Relaxed surfaces of CuMnAs (P4/nmm)

Miller indices refer to the conventional cell with roughly a = 3.8 Å, c = 6.3 Å. A slab's termination, or an adsorbate's site, needn't be the most stable one. Unless it was free, the lattice is the bulk crystal's, which may come from another functional.

A (001) slab (4 As, 4 Cu and 4 Mn atoms), relaxed in RPBE:
12
Lattice="3.7633 0 0 0 3.7633 0 0 0 25.2127" pbc="T T F"
Mn 0.941 0.941 7.41
As 2.822 2.822 7.435
Cu 2.822 0.941 9.399
Cu 0.941 2.822 9.399
As 0.941 0.941 11.098
Mn 2.822 2.822 11.631
Mn 0.941 0.941 13.582
As 2.822 2.822 14.115
Cu 2.822 0.941 15.814
Cu 0.941 2.822 15.814
As 0.941 0.941 17.778
Mn 2.822 2.822 17.802

A (001) slab with H added as an adsorbate (8 As, 8 Cu, 1 H and 8 Mn atoms, net moment 0.2 μB), relaxed in RPBE with the first 16 atoms held:
25
Lattice="3.7633 3.7633 0 -3.7633 3.7633 0 0 0 25.2127" pbc="T T F"
Mn 0.941 0.941 6.16
As -0.941 2.822 6.185
As 2.822 2.822 6.185
Mn 0.941 4.704 6.16
Cu -0.941 0.941 8.149
Cu -2.822 2.822 8.149
Cu 0.941 2.822 8.149
Cu -0.941 4.704 8.149
As 0.941 0.941 9.848
As 0.941 4.704 9.848
Mn -0.941 2.822 10.381
Mn 2.822 2.822 10.381
Mn 0.941 0.941 12.332
Mn 0.941 4.704 12.332
As -0.941 2.822 12.865
As 2.822 2.822 12.865
Cu 0.958 2.822 14.579
Cu -0.941 4.721 14.579
Cu 2.822 4.687 14.579
Cu 0.924 6.586 14.579
As 0.941 0.941 16.457
As 0.941 4.704 16.457
Mn -0.941 2.822 16.577
Mn 2.822 2.822 16.768
H 2.822 2.822 18.395

A (001) slab (8 As, 8 Cu and 8 Mn atoms), relaxed in RPBE with the first 16 atoms held:
24
Lattice="3.7633 3.7633 0 -3.7633 3.7633 0 0 0 25.2127" pbc="T T F"
Mn 0.941 0.941 6.16
As -0.941 2.822 6.185
As 2.822 2.822 6.185
Mn 0.941 4.704 6.16
Cu -0.941 0.941 8.149
Cu -2.822 2.822 8.149
Cu 0.941 2.822 8.149
Cu -0.941 4.704 8.149
As 0.941 0.941 9.848
As 0.941 4.704 9.848
Mn -0.941 2.822 10.381
Mn 2.822 2.822 10.381
Mn 0.941 0.941 12.332
Mn 0.941 4.704 12.332
As -0.941 2.822 12.865
As 2.822 2.822 12.865
Cu 0.942 2.822 14.563
Cu -0.941 4.706 14.563
Cu 2.822 4.702 14.563
Cu 0.939 6.586 14.563
As 0.941 0.941 16.525
Mn -0.941 2.822 16.541
Mn 2.822 2.822 16.541
As 0.941 4.704 16.525
